Relaxed surfaces of La3SnO (Pm-3m)

Miller indices refer to the conventional cell with roughly a = 5.1 Å. A slab's termination, or an adsorbate's site, needn't be the most stable one. Unless it was free, the lattice is the bulk crystal's, which may come from another functional.

A (100) slab with La2O beyond the crystal's formula (La8O3Sn2), relaxed in r2SCAN+rVV10:
13
Lattice="5.036 0 0 0 5.036 0 0 0 25.7119" pbc="T T F"
O 2.518 2.518 7.809
La 2.518 0 7.853
La 0 2.518 7.853
Sn 0 0 10.262
La 2.518 2.518 10.375
La 2.518 0 12.856
La 0 2.518 12.856
O 2.518 2.518 12.856
La 2.518 2.518 15.337
Sn 0 0 15.45
La 2.518 0 17.859
La 0 2.518 17.859
O 2.518 2.518 17.903

A (100) slab with La2O2 beyond the crystal's formula (La14O6Sn4), relaxed in r2SCAN+rVV10:
24
Lattice="5.036 0 0 0 10.0719 0 0 0 25.7119" pbc="T T F"
La 2.518 0 7.757
La 0 2.865 7.802
La 0 7.206 7.802
O 2.518 2.363 7.937
O 2.518 7.708 7.937
Sn 0 0 10.167
La 2.518 2.645 10.346
La 2.518 7.427 10.346
Sn 0 5.036 10.398
La 2.518 0 12.856
La 0 2.474 12.856
O 2.518 2.516 12.856
La 2.518 5.036 12.856
La 0 7.598 12.856
O 2.518 7.556 12.856
Sn 0 5.036 15.314
La 2.518 2.645 15.366
La 2.518 7.427 15.366
Sn 0 0 15.545
O 2.518 2.363 17.775
O 2.518 7.708 17.775
La 0 2.865 17.91
La 0 7.206 17.91
La 2.518 0 17.955
